Relaxed structures from a DFT study of these cases:
- the (10-10) surface of TaSi2 (P6422)
- the (10-12) surface of TaSi2 (P6422)
- the (11-21) surface of TaSi2 (P6422)
- the (0001) surface of TaSi2 (P6422)
- the (10-11) surface of TaSi2 (P6422)
- the (11-20) surface of TaSi2 (P6422)

They can include metastable forms and reference structures, such as a clean host or a free molecule. Learned potentials proposed many of the starting structures, and made any amorphous part.

A slab (14 Si and 7 Ta atoms), relaxed in rev-vdW-DF2 with the first 3 atoms held:
21
Lattice="4.7996 0 0 -2.3998 4.1566 0 0 0 27" pbc="T T F"
Si 3.653 0.662 12.586
Ta 1.2 2.078 12.586
Si -1.253 3.495 12.586
Si 3.546 0.714 5.891
Si -1.155 3.444 5.892
Ta 1.195 2.081 6.075
Si -0.006 1.306 8.165
Si 2.401 2.847 8.165
Ta -0.002 4.154 8.207
Si 1.145 0.677 10.38
Ta 3.599 2.078 10.384
Si 1.254 3.479 10.38
Si 0.014 1.33 14.792
Si 2.386 2.826 14.792
Ta 0 4.156 14.788
Si 1.134 0.65 17.007
Ta -1.199 2.078 16.965
Si 1.266 3.505 17.008
Ta 1.199 2.078 19.097
Si 3.557 0.725 19.282
Si -1.158 3.43 19.281

A slab (20 Si and 11 Ta atoms), relaxed in rev-vdW-DF2 with the first 7 atoms held:
31
Lattice="4.7996 0 0 0 6.5861 0 0 0 27" pbc="T T F"
Si 2.4 2.195 11.666
Si 1.253 0 12.328
Si 3.546 4.391 12.328
Ta 0 2.195 12.989
Si 3.546 0 13.651
Si 1.253 4.391 13.651
Si 2.4 2.195 14.313
Si 2.399 2.197 6.062
Ta 3.482 4.417 6.846
Ta 1.317 6.564 6.847
Si 4.799 2.197 7.426
Si 3.706 0.056 8.074
Si 1.093 4.338 8.073
Ta 2.399 2.197 8.858
Si 3.639 4.417 9.482
Si 1.16 6.562 9.483
Si 0 2.196 10.126
Ta 3.602 0.008 10.915
Ta 1.198 4.383 10.915
Ta 1.198 0.008 15.064
Ta 3.602 4.383 15.064
Si 0 2.195 15.853
Si 1.16 4.416 16.496
Si 3.639 6.561 16.496
Ta 2.4 2.195 17.121
Si 1.093 0.054 17.905
Si 3.706 4.336 17.905
Si 0 2.195 18.552
Ta 1.317 4.414 19.132
Ta 3.482 6.562 19.132
Si 2.399 2.195 19.917

A slab (18 Si and 11 Ta atoms), relaxed in rev-vdW-DF2 with the first 7 atoms held:
29
Lattice="4.7996 0 0 0 6.5861 0 0 0 26" pbc="T T F"
Si 2.4 2.195 10.911
Si 1.253 0 11.573
Si 3.546 4.391 11.573
Ta 0 2.195 12.235
Si 3.546 0 12.897
Si 1.253 4.391 12.897
Si 2.4 2.195 13.559
Ta 3.602 4.491 6.125
Ta 1.199 6.49 6.126
Si 0 2.197 6.574
Si 3.643 0.088 7.308
Si 1.156 4.306 7.309
Ta 2.4 2.196 8.119
Si 3.667 4.423 8.728
Si 1.133 6.555 8.729
Si 0 2.196 9.354
Ta 3.583 0.016 10.162
Ta 1.217 4.375 10.162
Ta 1.217 0.016 14.308
Ta 3.583 4.375 14.307
Si 0 2.195 15.115
Si 1.133 4.423 15.741
Si 3.667 6.555 15.741
Ta 2.4 2.196 16.351
Si 1.156 0.087 17.161
Si 3.643 4.305 17.161
Si 0 2.196 17.896
Ta 1.198 4.489 18.344
Ta 3.601 6.488 18.344

A slab (24 Si and 10 Ta atoms), relaxed in rev-vdW-DF2 with the first 4 atoms held:
34
Lattice="4.7996 0 0 0 6.5861 0 0 0 29" pbc="T T F"
Si 0 2.195 12.804
Ta 3.6 0 13.559
Ta 1.2 4.391 13.559
Si 2.4 2.195 14.313
Si 2.4 2.195 6.143
Si 3.619 4.483 6.656
Si 1.181 6.494 6.657
Ta 0 2.195 7.361
Si 3.52 0.005 7.88
Si 1.279 4.386 7.88
Si 2.4 2.196 8.65
Ta 3.578 4.423 9.411
Ta 1.222 6.555 9.411
Si 0 2.196 10.089
Si 3.655 0.015 10.804
Si 1.145 4.376 10.804
Ta 2.4 2.195 11.491
Si 3.649 4.399 12.135
Si 1.151 6.578 12.135
Si 3.551 4.399 14.983
Si 1.249 6.579 14.983
Ta 0 2.196 15.626
Si 3.544 0.016 16.313
Si 1.255 4.376 16.313
Si 2.4 2.196 17.029
Ta 3.622 4.423 17.706
Ta 1.177 6.555 17.706
Si 0 2.196 18.467
Si 3.679 0.005 19.237
Si 1.12 4.387 19.238
Ta 2.4 2.196 19.756
Si 3.58 4.484 20.461
Si 1.219 6.495 20.461
Si 0 2.197 20.974

A slab (22 Si and 10 Ta atoms), relaxed in rev-vdW-DF2 with the first 4 atoms held:
32
Lattice="4.7996 0 0 0 6.5861 0 0 0 27" pbc="T T F"
Si 0 2.195 12.142
Ta 3.6 0 12.897
Ta 1.2 4.391 12.897
Si 2.4 2.195 13.651
Si 1.377 0.154 6.067
Si 3.423 4.239 6.066
Ta 0 2.197 6.785
Si 1.196 4.449 7.189
Si 3.605 6.531 7.189
Si 2.4 2.197 7.86
Ta 3.577 4.426 8.76
Ta 1.223 6.554 8.76
Si 0 2.197 9.449
Si 3.655 0.021 10.144
Si 1.145 4.372 10.143
Ta 2.4 2.196 10.81
Si 3.648 4.396 11.483
Si 1.152 6.582 11.483
Si 3.552 4.395 14.31
Si 1.248 6.581 14.311
Ta 0 2.194 14.984
Si 1.255 4.37 15.65
Si 3.545 0.018 15.65
Si 2.4 2.194 16.344
Ta 3.623 4.422 17.033
Ta 1.178 6.551 17.034
Si 0 2.194 17.934
Si 1.205 4.445 18.604
Si 3.596 6.527 18.604
Ta 2.4 2.193 19.008
Si 1.023 0.151 19.727
Si 3.777 4.235 19.727

A slab (18 Si and 10 Ta atoms), relaxed in rev-vdW-DF2 with the first 4 atoms held:
28
Lattice="4.7996 0 0 0 6.5861 0 0 0 26" pbc="T T F"
Si 0 2.195 11.48
Ta 3.6 0 12.235
Ta 1.2 4.391 12.235
Si 2.4 2.195 12.989
Ta 0.002 2.195 6.285
Si 1.035 4.455 6.573
Si 3.767 6.521 6.573
Si 2.401 2.194 7.286
Ta 1.226 0.008 8.078
Ta 3.575 4.382 8.078
Si 0.001 2.195 8.892
Si 3.664 0.012 9.449
Si 1.137 4.377 9.449
Ta 2.401 2.195 10.162
Si 3.645 4.405 10.806
Si 1.155 6.571 10.806
Si 3.554 4.406 13.664
Si 1.245 6.571 13.664
Ta 0 2.195 14.308
Si 3.535 0.013 15.021
Si 1.263 4.378 15.02
Si 2.399 2.196 15.578
Ta 1.173 0.009 16.392
Ta 3.624 4.383 16.392
Si 4.799 2.196 17.184
Si 1.365 4.456 17.897
Si 3.433 6.522 17.897
Ta 2.399 2.196 18.185

A slab (24 Si and 11 Ta atoms), relaxed in rev-vdW-DF2 with the first 7 atoms held:
35
Lattice="4.7996 0 0 0 6.5861 0 0 0 29" pbc="T T F"
Si 0 2.195 12.328
Si 3.653 0 12.989
Si 1.146 4.391 12.989
Ta 2.4 2.195 13.651
Si 1.146 0 14.313
Si 3.653 4.391 14.313
Si 0 2.195 14.975
Si 1.352 0.217 6.178
Si 3.447 4.177 6.178
Si 4.799 2.197 6.728
Ta 1.142 4.418 7.426
Ta 3.657 6.562 7.427
Si 2.399 2.197 8.108
Si 1.266 0.024 8.819
Si 3.533 4.369 8.819
Ta 0 2.196 9.534
Si 3.551 0.002 10.132
Si 1.248 4.39 10.131
Si 2.399 2.196 10.822
Ta 3.601 4.399 11.576
Ta 1.199 6.578 11.577
Ta 1.199 4.399 15.726
Ta 3.601 6.578 15.726
Si 2.399 2.195 16.48
Si 1.248 0.001 17.171
Si 3.551 4.388 17.17
Ta 4.799 2.194 17.769
Si 3.532 0.022 18.484
Si 1.265 4.367 18.484
Si 2.399 2.194 19.195
Ta 3.656 4.415 19.875
Ta 1.141 6.559 19.877
Si 4.798 2.194 20.575
Si 3.445 0.214 21.124
Si 1.35 4.174 21.125

A slab (22 Si and 12 Ta atoms), relaxed in rev-vdW-DF2 with the first 8 atoms held:
34
Lattice="4.7996 0 0 -2.3998 7.7881 0 0 0 26" pbc="T T F"
Ta 1.2 0.071 11.22
Si -1.253 5.246 11.246
Si 2.4 2.33 11.754
Si 1.253 4.54 12.366
Si 1.253 7.103 12.418
Si 0 1.525 13.03
Si -1.253 6.396 13.538
Ta 3.6 3.784 13.564
Si -0.039 5.943 6.03
Ta 1.147 0.434 6.649
Si 1.283 2.997 6.561
Ta 2.391 5.27 7.203
Si 1.123 7.496 7.526
Ta 3.622 2.275 7.736
Si -0.021 4.559 8.119
Si 1.257 1.543 8.928
Si -1.126 6.77 8.857
Si 2.409 3.735 9.508
Si 3.547 0.814 9.984
Ta 1.206 5.984 10.008
Ta -0.007 3.031 10.649
Ta 2.393 0.824 14.135
Si 1.147 3.04 14.801
Ta 1.206 5.658 14.776
Si 0.009 0.119 15.277
Si 3.657 2.311 15.856
Si -1.127 4.872 15.927
Si -0.021 7.083 16.665
Ta 1.223 1.579 17.049
Si 1.121 4.147 17.258
Ta 2.392 6.372 17.582
Ta 3.546 3.421 18.135
Si 3.683 0.858 18.222
Si -0.04 5.699 18.755

A slab (26 Si and 15 Ta atoms), relaxed in rev-vdW-DF2 with the first 7 atoms held:
41
Lattice="4.7996 0 0 -2.3998 7.7881 0 0 0 29" pbc="T T F"
Si 2.4 3.743 12.523
Si 3.546 0.827 13.03
Ta 1.2 6.002 13.056
Ta 0 3.036 13.642
Ta 1.2 0.071 14.228
Si -1.253 5.246 14.254
Si 2.4 2.33 14.762
Si -1.075 5.202 6.026
Ta 3.459 2.675 6.196
Ta -0.033 7.475 6.784
Si 1.048 1.887 6.953
Ta 1.245 4.476 7.245
Si 2.358 6.797 7.623
Si 3.674 1.205 8.343
Si -1.138 3.769 8.427
Si 0.008 5.931 9.017
Ta 1.234 0.408 9.486
Si 1.154 3.019 9.469
Ta 2.397 5.249 10.139
Ta 3.592 2.281 10.729
Si 1.152 7.459 10.728
Si 0.016 4.525 11.254
Si 1.237 1.535 11.886
Si -1.138 6.757 11.851
Si 1.237 4.538 15.398
Si 1.262 7.103 15.433
Si 0.016 1.548 16.03
Ta 3.592 3.792 16.555
Si -1.248 6.402 16.557
Ta 2.398 0.824 17.145
Si 1.155 3.053 17.815
Ta 1.234 5.664 17.798
Si 0.009 0.141 18.268
Si 3.662 2.304 18.858
Si -1.125 4.868 18.941
Si -0.04 7.063 19.663
Ta 1.246 1.597 20.04
Si 1.049 4.186 20.333
Ta 2.369 6.385 20.501
Ta 3.46 3.399 21.088
Si 3.726 0.872 21.257

A slab (24 Si and 13 Ta atoms), relaxed in rev-vdW-DF2 with the first 7 atoms held:
37
Lattice="4.7996 0 0 -2.3998 7.7881 0 0 0 28" pbc="T T F"
Si 2.4 3.743 11.911
Si 3.546 0.827 12.418
Ta 1.2 6.002 12.444
Ta 0 3.036 13.03
Ta 1.2 0.071 13.616
Si -1.253 5.246 13.642
Si 2.4 2.33 14.15
Ta -0.053 7.324 6.292
Si 1.311 1.907 6.526
Ta 1.18 4.545 6.718
Si 2.371 6.767 7.119
Si 3.607 3.798 7.553
Si 3.67 1.199 7.665
Si -0.024 5.902 8.489
Ta 1.249 0.437 8.9
Si 1.129 3.036 8.873
Ta 2.386 5.229 9.54
Ta 3.568 2.291 10.062
Si 1.173 7.466 10.118
Si -0.002 4.514 10.658
Si 1.243 1.53 11.289
Si -1.146 6.753 11.255
Si 1.243 4.543 14.772
Si 1.254 7.108 14.805
Si -0.003 1.559 15.402
Si -1.226 6.395 15.942
Ta 3.568 3.782 15.998
Ta 2.386 0.844 16.521
Si 1.129 3.036 17.188
Ta 1.25 5.635 17.16
Si -0.024 0.171 17.571
Si -1.13 4.874 18.395
Si 3.607 2.275 18.508
Si -0.029 7.094 18.941
Ta 1.18 1.528 19.342
Si 1.312 4.166 19.533
Ta 2.348 6.537 19.768

A slab (24 Si and 11 Ta atoms), relaxed in rev-vdW-DF2 with the first 7 atoms held:
35
Lattice="4.7996 0 0 -2.3998 7.7881 0 0 0 26" pbc="T T F"
Si 2.4 3.743 11.325
Si 3.546 0.827 11.832
Ta 1.2 6.002 11.859
Ta 0 3.036 12.444
Ta 1.2 0.071 13.03
Si -1.253 5.246 13.056
Si 2.4 2.33 13.564
Si 1.525 1.931 6.126
Ta 1.303 4.477 6.176
Si 2.406 6.721 6.544
Si -1.134 3.705 6.993
Si 3.543 1.04 7.163
Si 0 5.984 7.755
Si 1.166 3.029 8.327
Ta 1.145 0.424 8.364
Ta 2.4 5.232 8.939
Ta 3.607 2.288 9.499
Si 1.12 7.448 9.506
Si 0.006 4.555 10.018
Si 1.249 1.528 10.717
Si -1.158 6.751 10.667
Si 1.249 4.545 14.172
Si 1.242 7.11 14.221
Si 0.006 1.518 14.871
Ta 3.607 3.785 15.39
Si -1.28 6.412 15.383
Ta 2.4 0.841 15.95
Ta 1.144 5.649 16.525
Si 1.166 3.044 16.562
Si 0 0.089 17.134
Si -1.257 5.033 17.726
Si 3.666 2.368 17.896
Si 0.006 7.14 18.345
Ta 1.303 1.596 18.712
Si 1.526 4.142 18.763

A slab (28 Si and 12 Ta atoms), relaxed in rev-vdW-DF2 with the first 8 atoms held:
40
Lattice="4.7996 0 0 -2.3998 7.7881 0 0 0 29" pbc="T T F"
Ta 3.6 2.289 12.497
Si 1.146 7.465 12.523
Si 0 4.548 13.03
Si -1.146 6.758 13.642
Si 1.253 1.533 13.694
Si 2.4 3.743 14.306
Si 3.546 0.827 14.814
Ta 1.2 6.002 14.84
Si 2 1.222 5.953
Si 1.461 5.775 6.599
Si 1.017 3.415 6.67
Si 0.078 0.352 7.273
Si -1.202 5.253 7.68
Ta 3.534 2.623 7.822
Ta 0.074 7.464 8.371
Si 1.146 1.91 8.96
Ta 1.217 4.53 9.043
Si 2.466 6.75 9.469
Si 3.648 1.189 10.121
Si -1.138 3.762 10.153
Si -0.002 5.978 10.787
Ta 1.203 0.432 11.325
Si 1.144 3.04 11.291
Ta 2.402 5.247 11.923
Ta 0.003 3.044 15.414
Ta 1.204 0.072 16.012
Si -1.256 5.251 16.045
Si 2.398 2.314 16.549
Si 1.262 4.53 17.184
Si 1.249 7.102 17.216
Si 0.066 1.541 17.867
Ta 3.617 3.761 18.293
Si -1.253 6.381 18.377
Ta 2.473 0.828 18.965
Ta 1.135 5.668 19.515
Si 1.198 3.039 19.656
Si 0.077 0.151 20.064
Si 3.86 2.516 20.736
Si -1.381 4.876 20.667
Si -0.399 7.07 21.383

A slab (26 Si and 12 Ta atoms), relaxed in rev-vdW-DF2 with the first 8 atoms held:
38
Lattice="4.7996 0 0 -2.3998 7.7881 0 0 0 28" pbc="T T F"
Ta 3.6 2.289 11.885
Si 1.146 7.465 11.911
Si 0 4.548 12.418
Si -1.146 6.758 13.03
Si 1.253 1.533 13.082
Si 2.4 3.743 13.694
Si 3.546 0.827 14.202
Ta 1.2 6.002 14.228
Si 0.627 5.444 5.937
Si 1.226 3.121 6.021
Si 0.042 0.429 6.644
Ta 3.61 2.688 7.219
Si -1.305 5.237 7.283
Ta 0.02 7.448 7.732
Si 1.189 1.897 8.323
Ta 1.23 4.498 8.454
Si 2.399 6.803 8.82
Si 3.662 1.205 9.482
Si -1.126 3.761 9.57
Si 0 5.975 10.159
Ta 1.195 0.422 10.704
Si 1.151 3.032 10.686
Ta 2.4 5.256 11.302
Ta 0 3.036 14.811
Ta 1.195 0.081 15.409
Si -1.248 5.259 15.427
Si 2.4 2.316 15.954
Si 1.274 4.529 16.543
Si 1.263 7.086 16.631
Si 0 1.488 17.293
Ta 3.63 3.793 17.658
Si -1.21 6.394 17.789
Ta 2.421 0.843 18.381
Si 1.096 3.054 18.83
Ta 1.211 5.603 18.893
Si 0.042 0.074 19.468
Si -1.173 5.17 20.092
Si 3.029 2.846 20.175

A slab (32 Si and 18 Ta atoms), relaxed in rev-vdW-DF2 with the first 10 atoms held:
50
Lattice="4.7996 0 0 0 10.6059 0 0 0 27" pbc="T T F"
Ta 2.4 8.78 11.612
Ta 3.6 1.167 12.042
Si 1.253 4.678 12.061
Si 0 7.743 12.434
Si 1.146 0.057 12.921
Si 3.546 3.64 12.883
Si 2.4 6.56 13.371
Si 3.653 9.625 13.743
Ta 1.2 2.53 13.763
Ta 0 5.522 14.193
Si 1.182 7.814 5.864
Ta 3.605 1.804 6.19
Ta 2.393 4.576 6.626
Si 1.251 0.745 6.734
Ta 3.583 7.637 6.928
Si 0.008 3.717 7.254
Si 3.554 10.138 7.54
Si 1.114 6.515 7.807
Si 2.369 2.44 8.247
Ta 1.203 9.059 8.546
Si 3.67 5.536 8.574
Ta 4.785 1.427 9.003
Ta 1.238 4.419 9.469
Si 3.648 7.958 9.459
Si 2.425 0.346 9.82
Si 3.565 3.305 10.348
Si 1.153 6.915 10.288
Si 0.009 9.818 10.753
Si 1.257 2.253 11.162
Ta 3.599 5.793 11.176
Si 3.657 1.444 14.642
Ta 1.199 8.509 14.629
Si 2.409 4.485 15.051
Si 1.166 0.391 15.456
Si 3.553 7.387 15.517
Si 0.025 3.351 15.985
Si 1.248 6.344 16.346
Ta 3.638 9.883 16.335
Ta 2.385 2.27 16.801
Si 1.27 8.766 17.231
Ta 3.602 5.244 17.259
Si 4.769 1.257 17.557
Si 3.514 7.788 17.997
Si 1.154 4.165 18.265
Si 2.408 10.585 18.55
Ta 1.183 6.665 18.877
Si 3.651 2.951 19.071
Ta 4.793 9.728 19.179
Ta 1.205 1.892 19.615
Si 3.582 6.488 19.94

A slab (30 Si and 16 Ta atoms), relaxed in rev-vdW-DF2 with the first 10 atoms held:
46
Lattice="4.7996 0 0 0 10.6059 0 0 0 26" pbc="T T F"
Ta 2.4 8.78 11.162
Ta 3.6 1.167 11.592
Si 1.253 4.678 11.612
Si 0 7.743 11.984
Si 3.546 3.64 12.434
Si 1.146 0.057 12.472
Si 2.4 6.56 12.922
Ta 1.2 2.53 13.313
Si 3.653 9.625 13.294
Ta 0 5.522 13.744
Si 1.145 1.923 5.891
Ta 2.205 4.5 6.299
Ta 3.423 7.677 6.605
Si 4.561 3.612 6.917
Si 1.002 6.653 7.015
Si 3.713 10.101 7.232
Si 2.472 2.398 7.808
Si 3.615 5.597 8.14
Ta 1.245 8.993 8.172
Ta 0.045 1.43 8.543
Ta 1.234 4.452 8.982
Si 3.664 7.946 9.068
Si 2.437 0.357 9.334
Si 1.141 6.908 9.816
Si 3.579 3.306 9.92
Si 0.017 9.82 10.329
Si 1.273 2.267 10.691
Ta 3.6 5.784 10.742
Si 3.672 1.43 14.215
Ta 1.2 8.519 14.164
Si 2.417 4.483 14.577
Si 1.179 0.391 14.986
Si 3.541 7.394 15.09
Si 0.038 3.34 15.572
Si 1.265 6.357 15.837
Ta 3.633 9.851 15.924
Ta 2.445 2.267 16.363
Ta 3.644 5.309 16.734
Si 1.216 8.705 16.766
Si 0.072 1.299 17.098
Si 1.314 4.202 17.674
Si 3.402 7.649 17.891
Si 2.161 0.084 17.989
Ta 1.023 6.626 18.301
Ta 4.605 9.803 18.607
Si 3.545 1.773 19.015

A slab (30 Si and 14 Ta atoms), relaxed in rev-vdW-DF2 with the first 10 atoms held:
44
Lattice="4.7996 0 0 0 10.6059 0 0 0 26" pbc="T T F"
Ta 2.4 8.78 10.732
Ta 3.6 1.167 11.162
Si 1.253 4.678 11.181
Si 0 7.743 11.554
Si 1.146 0.057 12.042
Si 3.546 3.64 12.004
Si 2.4 6.56 12.491
Ta 1.2 2.53 12.883
Si 3.653 9.625 12.864
Ta 0 5.522 13.313
Si 1.381 0.608 5.998
Ta 3.608 7.672 6.201
Si 4.494 3.642 6.349
Si 1.218 6.554 6.775
Si 3.631 10.145 6.783
Si 2.442 2.502 7.265
Si 3.52 5.505 7.617
Ta 1.222 9.028 7.703
Ta 0.03 1.457 8.176
Ta 1.105 4.391 8.6
Si 3.686 7.931 8.652
Si 2.423 0.407 8.921
Si 1.151 6.892 9.363
Si 3.517 3.317 9.459
Si 0.01 9.833 9.878
Si 1.258 2.263 10.285
Ta 3.615 5.777 10.298
Ta 1.215 8.525 13.747
Si 3.657 1.434 13.759
Si 2.41 4.469 14.169
Si 1.114 0.378 14.587
Si 3.551 7.412 14.681
Si 0.022 3.289 15.125
Si 1.288 6.372 15.393
Ta 3.502 9.913 15.446
Ta 2.427 2.238 15.868
Ta 3.627 5.279 16.34
Si 1.119 8.795 16.428
Si 0.036 1.201 16.78
Si 1.237 4.155 17.266
Si 3.614 7.749 17.269
Si 2.081 0.057 17.696
Ta 1.206 6.629 17.844
Si 3.759 3.099 18.047

A slab (34 Si and 15 Ta atoms), relaxed in rev-vdW-DF2 with the first 11 atoms held:
49
Lattice="4.7996 0 0 0 10.6059 0 0 0 27" pbc="T T F"
Si 1.146 6.898 11.612
Si 3.546 3.314 11.65
Si 0 9.818 12.099
Si 1.253 2.277 12.472
Ta 3.6 5.788 12.491
Ta 2.4 8.78 12.921
Ta 3.6 1.167 13.352
Si 1.253 4.678 13.371
Si 0 7.743 13.743
Si 1.146 0.057 14.231
Si 3.546 3.64 14.193
Si 1.97 6.795 5.94
Si 1.201 2.613 6.616
Si 3.8 9.877 6.623
Si 0.028 5.659 6.984
Si 1.139 8.711 7.246
Ta 3.621 1.71 7.405
Ta 2.435 4.689 7.822
Si 1.194 0.558 8.024
Ta 3.522 7.699 8.196
Si 0.02 3.671 8.517
Si 1.135 6.586 9.031
Si 3.536 10.164 9.042
Si 2.385 2.444 9.534
Si 3.652 5.525 9.902
Ta 1.192 9.038 9.912
Ta 0.002 1.404 10.361
Ta 1.214 4.418 10.77
Si 3.652 7.927 10.779
Si 2.392 0.392 11.164
Si 2.392 6.563 14.68
Ta 1.214 2.537 15.074
Si 3.652 9.634 15.065
Ta 0.002 5.551 15.483
Si 3.652 1.43 15.941
Ta 1.191 8.522 15.931
Si 2.386 4.51 16.309
Si 1.135 0.368 16.812
Si 3.536 7.396 16.801
Si 0.021 3.285 17.326
Ta 3.521 9.861 17.648
Si 1.194 6.398 17.82
Ta 2.435 2.266 18.021
Ta 3.622 5.245 18.438
Si 1.139 8.851 18.596
Si 0.027 1.296 18.857
Si 1.202 4.342 19.227
Si 3.801 7.683 19.22
Si 1.969 0.162 19.902

A slab (32 Si and 15 Ta atoms), relaxed in rev-vdW-DF2 with the first 11 atoms held:
47
Lattice="4.7996 0 0 0 10.6059 0 0 0 26" pbc="T T F"
Si 3.546 3.314 11.201
Si 1.146 6.898 11.162
Si 0 9.818 11.65
Si 1.253 2.277 12.023
Ta 3.6 5.788 12.042
Ta 2.4 8.78 12.472
Ta 3.6 1.167 12.902
Si 1.253 4.678 12.922
Si 0 7.743 13.294
Si 3.546 3.64 13.744
Si 1.146 0.057 13.782
Si 1.186 2.608 6.165
Si 3.89 9.884 6.191
Si 0.05 5.685 6.539
Si 1.199 8.671 6.841
Ta 3.605 1.704 6.953
Ta 2.395 4.647 7.393
Si 1.185 0.538 7.577
Ta 3.573 7.693 7.754
Si 0.001 3.684 8.066
Si 1.175 6.602 8.527
Si 3.524 10.154 8.589
Si 2.385 2.443 9.087
Si 3.673 5.517 9.447
Ta 1.18 9.046 9.477
Ta 0.001 1.398 9.9
Ta 1.219 4.421 10.313
Si 3.653 7.925 10.324
Si 2.396 0.392 10.719
Si 2.395 6.563 14.225
Ta 1.219 2.534 14.631
Si 3.652 9.635 14.62
Ta 0.001 5.557 15.044
Si 3.674 1.438 15.497
Ta 1.18 8.514 15.468
Si 2.386 4.512 15.858
Si 1.175 0.352 16.418
Si 3.524 7.406 16.354
Si 0.002 3.27 16.879
Ta 3.574 9.868 17.19
Si 1.186 6.417 17.367
Ta 2.396 2.307 17.551
Ta 3.605 5.251 17.991
Si 1.201 8.89 18.105
Si 0.052 1.27 18.405
Si 1.186 4.346 18.779
Si 3.891 7.678 18.753

A slab (34 Si and 18 Ta atoms), relaxed in rev-vdW-DF2 with the first 10 atoms held:
52
Lattice="4.7996 0 0 0 10.6059 0 0 0 28" pbc="T T F"
Ta 0 1.432 11.984
Ta 1.2 4.425 12.415
Si 3.653 7.936 12.434
Si 2.4 0.395 12.806
Si 3.546 3.314 13.294
Si 1.146 6.898 13.256
Si 0 9.818 13.743
Si 1.253 2.277 14.116
Ta 3.6 5.788 14.135
Ta 2.4 8.78 14.566
Si 2.553 8.953 5.968
Si 3.574 1.202 6.368
Ta 1.274 4.959 6.581
Ta 0.035 7.969 6.908
Si 3.679 3.796 7.079
Ta 1.173 0.276 7.279
Si 2.447 6.955 7.578
Si 1.17 2.753 7.968
Si 3.55 9.853 8.083
Si 4.758 5.726 8.539
Ta 3.595 1.715 8.999
Si 1.301 8.769 8.958
Ta 2.405 4.663 9.345
Si 1.254 0.592 9.832
Ta 3.633 7.681 9.835
Si 0.042 3.637 10.183
Si 1.165 6.559 10.677
Si 3.548 10.161 10.664
Si 2.402 2.478 11.157
Si 3.655 5.521 11.526
Ta 1.199 9.046 11.556
Ta 3.599 1.166 14.994
Si 1.255 4.692 15.024
Si 0.002 7.735 15.393
Si 1.149 0.051 15.886
Si 3.565 3.654 15.873
Si 2.442 6.576 16.367
Ta 1.233 2.531 16.715
Si 3.654 9.621 16.718
Ta 0.005 5.549 17.205
Si 3.701 1.443 17.592
Ta 1.195 8.497 17.55
Si 2.358 4.486 18.012
Si 1.15 0.359 18.466
Si 3.57 7.459 18.582
Si 0.047 3.258 18.972
Ta 3.573 9.937 19.271
Si 1.279 6.416 19.471
Ta 2.435 2.244 19.641
Ta 3.675 5.254 19.969
Si 1.174 9.011 20.182
Si 0.153 1.26 20.581

A slab (38 Si and 19 Ta atoms), relaxed in rev-vdW-DF2 with the first 15 atoms held:
57
Lattice="6.5861 0 0 0 8.3132 0 0 0 28" pbc="T T F"
Si 2.195 0.662 11.946
Si 0 7.651 11.946
Ta 0 2.078 11.999
Ta 2.195 6.235 11.999
Si 2.195 3.495 12.053
Si 0 4.819 12.053
Ta 4.391 0 13.199
Si 4.391 2.833 13.199
Si 4.391 5.48 13.199
Si 0 3.495 14.346
Si 2.195 4.819 14.346
Ta 2.195 2.078 14.399
Ta 0 6.235 14.399
Si 0 0.662 14.453
Si 2.195 7.651 14.453
Si 4.309 1.608 6.055
Ta 4.391 4.157 6.124
Si 4.473 6.706 6.055
Si 2.158 0.712 7.11
Si 0.037 7.6 7.11
Si 2.155 3.528 7.158
Si 0.04 4.785 7.158
Ta 6.556 2.062 7.323
Ta 2.226 6.251 7.323
Ta 4.391 0 8.315
Si 4.349 2.855 8.407
Si 4.432 5.458 8.407
Si 6.58 3.502 9.527
Si 2.202 4.811 9.527
Si 6.584 0.655 9.623
Ta 2.193 2.074 9.621
Ta 0.002 6.239 9.621
Si 2.197 7.658 9.623
Si 4.393 1.325 10.798
Ta 4.391 4.157 10.833
Si 4.388 6.988 10.799
Si 4.388 1.325 15.6
Ta 4.391 4.156 15.566
Si 4.393 6.988 15.6
Si 2.197 0.655 16.776
Ta 0.001 2.074 16.778
Ta 2.193 6.239 16.777
Si 6.584 7.658 16.776
Si 2.201 3.503 16.872
Si 6.579 4.811 16.873
Si 4.431 2.855 17.991
Si 4.348 5.458 17.992
Ta 4.389 0 18.084
Ta 2.224 2.063 19.075
Ta 6.554 6.251 19.076
Si 0.039 3.529 19.24
Si 2.153 4.786 19.241
Si 0.036 0.712 19.288
Si 2.157 7.599 19.29
Si 4.471 1.606 20.342
Ta 4.388 4.156 20.275
Si 4.307 6.705 20.344

A slab (34 Si and 17 Ta atoms), relaxed in rev-vdW-DF2 with the first 15 atoms held:
51
Lattice="6.5861 0 0 0 8.3132 0 0 0 26" pbc="T T F"
Si 2.195 0.662 10.8
Si 0 7.651 10.8
Ta 0 2.078 10.853
Si 2.195 3.495 10.907
Si 0 4.819 10.907
Ta 2.195 6.235 10.853
Ta 4.391 0 12.053
Si 4.391 2.833 12.053
Si 4.391 5.48 12.053
Si 0 3.495 13.199
Si 2.195 4.819 13.199
Si 0 0.662 13.306
Ta 2.195 2.078 13.253
Ta 0 6.235 13.253
Si 2.195 7.651 13.306
Si 2.174 0.664 6.024
Si 0.022 7.649 6.024
Si 2.199 3.565 6.098
Si 6.582 4.748 6.098
Ta 0.07 2.062 6.236
Ta 2.125 6.251 6.236
Si 4.335 2.752 7.125
Si 4.447 5.561 7.125
Ta 4.391 0 7.259
Si 6.585 3.515 8.397
Si 2.197 4.798 8.398
Si 0.006 0.653 8.514
Ta 2.175 2.075 8.451
Ta 0.02 6.238 8.452
Si 2.19 7.66 8.514
Si 4.404 1.339 9.616
Ta 4.391 4.157 9.618
Si 4.378 6.974 9.616
Si 4.378 1.339 14.49
Ta 4.391 4.156 14.488
Si 4.404 6.974 14.49
Si 2.19 0.653 15.593
Si 0.006 7.66 15.592
Ta 0.02 2.075 15.654
Si 2.197 3.515 15.708
Si 0 4.798 15.709
Ta 2.175 6.238 15.655
Ta 4.391 -0.001 16.847
Si 4.447 2.752 16.981
Si 4.336 5.561 16.98
Ta 2.126 2.063 17.87
Ta 0.071 6.251 17.87
Si 6.583 3.565 18.008
Si 2.2 4.747 18.008
Si 0.022 0.664 18.082
Si 2.174 7.65 18.083
